Relaxed structures: Pm-3m TbZn(110) on P-3m1 Cs2PtC2(10-10)

5 cells of TbZn(110) on 3 of Cs2PtC2(10-10), with [1-10] along [0001]; the film is strained by +3.7% and −4.6% in the plane and +1.0% along its normal. The learned potential PET-MAD placed the film on the substrate, for up to three pairs of terminations. DFT then relaxed up to 6 Å on each side of the interface, with the rest of the substrate held and the rest of the film rigid, and the same atoms of each slab alone.

The interface (30 C, 30 Cs, 15 Pt, 25 Tb and 25 Zn atoms), relaxed in r2SCAN+rVV10:
125
Lattice="5.1987 0 0 0 16.9145 0 0 0 50.4" pbc="T T F"
Cs 3.608 2.839 7.051
Cs 3.608 8.478 7.051
Cs 3.608 14.116 7.051
Pt 0.29 0.009 8.613
C 2.255 0.009 8.623
C 3.522 0.014 8.644
Pt 0.29 5.648 8.613
C 2.255 5.647 8.623
C 3.522 5.652 8.644
Pt 0.29 11.286 8.613
C 2.255 11.285 8.623
C 3.522 11.29 8.644
Cs 1.432 2.823 10.297
Cs 1.432 8.461 10.297
Cs 1.432 14.1 10.297
Cs 3.76 0 11.866
Cs 3.76 5.638 11.866
Cs 3.76 11.276 11.866
Pt 0 2.819 13.494
C 1.965 2.819 13.494
C 3.234 2.819 13.494
Pt 0 8.457 13.494
C 1.965 8.457 13.494
C 3.234 8.457 13.494
Pt 0 14.095 13.494
C 1.965 14.095 13.494
C 3.234 14.095 13.494
Cs 1.439 0 15.121
Cs 1.439 5.638 15.121
Cs 1.439 11.276 15.121
Cs 3.76 2.819 16.749
Cs 3.76 8.457 16.749
Cs 3.76 14.095 16.749
Pt 0 0 18.377
C 1.965 0 18.377
C 3.234 0 18.377
Pt 0 5.638 18.377
C 1.965 5.638 18.377
C 3.234 5.638 18.377
Pt 0 11.276 18.377
C 1.965 11.276 18.377
C 3.234 11.276 18.377
Cs 1.439 2.819 20.004
Cs 1.439 8.457 20.004
Cs 1.439 14.095 20.004
Cs 3.76 0 21.632
Cs 3.76 5.638 21.632
Cs 3.76 11.276 21.632
Pt 0 2.819 23.259
C 1.965 2.819 23.259
C 3.234 2.819 23.259
Pt 0 8.457 23.259
C 1.965 8.457 23.259
C 3.234 8.457 23.259
Pt 0 14.095 23.259
C 1.965 14.095 23.259
C 3.234 14.095 23.259
Cs 1.439 5.636 24.87
Cs 1.442 11.276 24.869
Cs 1.412 16.913 24.909
Cs 3.752 2.806 26.502
Cs 3.759 8.45 26.478
Cs 3.753 14.097 26.5
C 1.816 5.632 28.087
C 3.087 5.633 28.109
Pt 5.049 5.632 28.096
C 1.807 11.267 28.084
C 3.078 11.267 28.105
Pt 5.04 11.268 28.094
C 1.76 16.907 28.161
C 3.031 16.907 28.181
Pt 4.995 16.907 28.177
Cs 1.507 2.849 29.722
Cs 1.497 8.451 29.662
Cs 1.507 14.047 29.718
Tb 4.108 16.875 33.232
Zn 1.507 1.649 33.319
Zn 1.506 5.029 33.291
Tb 4.106 6.721 33.316
Zn 1.507 8.416 33.329
Tb 4.106 10.113 33.322
Zn 1.506 11.806 33.289
Zn 1.508 15.185 33.32
Tb 4.105 3.339 33.415
Tb 4.105 13.495 33.412
Zn 4.102 1.595 35.767
Tb 1.503 3.345 35.802
Zn 4.102 5.064 35.788
Tb 1.503 6.722 35.786
Zn 4.101 8.415 35.764
Tb 1.503 10.112 35.786
Zn 4.102 11.773 35.789
Tb 1.503 13.489 35.802
Zn 4.102 15.238 35.766
Tb 1.504 16.875 35.777
Zn 1.504 1.651 38.302
Tb 4.103 3.343 38.302
Zn 1.504 5.034 38.302
Tb 4.103 6.726 38.302
Zn 1.504 8.417 38.302
Tb 4.103 10.108 38.302
Zn 1.504 11.8 38.302
Tb 4.103 13.491 38.302
Zn 1.504 15.183 38.302
Tb 4.103 16.874 38.302
Tb 1.505 3.343 40.824
Tb 1.505 6.726 40.824
Tb 1.505 10.109 40.824
Tb 1.505 13.492 40.824
Tb 1.505 16.875 40.824
Zn 4.108 1.651 40.857
Zn 4.108 5.034 40.857
Zn 4.108 8.417 40.857
Zn 4.108 11.8 40.857
Zn 4.108 15.183 40.857
Zn 1.505 1.648 43.35
Tb 4.108 3.337 43.328
Zn 1.505 5.031 43.35
Tb 4.108 6.72 43.328
Zn 1.505 8.414 43.35
Tb 4.108 10.103 43.328
Zn 1.505 11.796 43.35
Tb 4.108 13.486 43.328
Zn 1.505 15.179 43.35
Tb 4.108 16.869 43.328

The strained slab of Pm-3m TbZn(110) alone (25 Tb and 25 Zn atoms), relaxed in r2SCAN+rVV10:
50
Lattice="5.1987 0 0 0 16.9145 0 0 0 24" pbc="T T F"
Zn 1.491 1.651 6.993
Tb 4.091 3.343 7.037
Zn 1.491 5.034 6.993
Tb 4.091 6.726 7.037
Zn 1.491 8.417 6.993
Tb 4.091 10.109 7.037
Zn 1.491 11.8 6.993
Tb 4.091 13.492 7.037
Zn 1.491 15.183 6.993
Tb 4.091 16.875 7.037
Zn 4.093 1.652 9.47
Tb 1.492 3.343 9.489
Zn 4.093 5.035 9.47
Tb 1.492 6.726 9.489
Zn 4.093 8.417 9.47
Tb 1.492 10.109 9.489
Zn 4.093 11.8 9.47
Tb 1.492 13.492 9.489
Zn 4.093 15.183 9.47
Tb 1.492 16.875 9.489
Zn 1.489 1.652 11.999
Tb 4.088 3.344 11.999
Zn 1.489 5.035 11.999
Tb 4.088 6.726 11.999
Zn 1.489 8.418 11.999
Tb 4.088 10.109 11.999
Zn 1.489 11.801 11.999
Tb 4.088 13.492 11.999
Zn 1.489 15.184 11.999
Tb 4.088 16.875 11.999
Tb 1.49 3.344 14.52
Tb 1.49 6.727 14.52
Tb 1.49 10.11 14.52
Tb 1.49 13.493 14.52
Tb 1.49 16.875 14.52
Zn 4.093 1.652 14.553
Zn 4.093 5.035 14.553
Zn 4.093 8.418 14.553
Zn 4.093 11.801 14.553
Zn 4.093 15.184 14.553
Zn 1.49 1.649 17.047
Tb 4.093 3.338 17.025
Zn 1.49 5.032 17.047
Tb 4.093 6.721 17.025
Zn 1.49 8.414 17.047
Tb 4.093 10.104 17.025
Zn 1.49 11.797 17.047
Tb 4.093 13.487 17.025
Zn 1.49 15.18 17.047
Tb 4.093 16.869 17.025
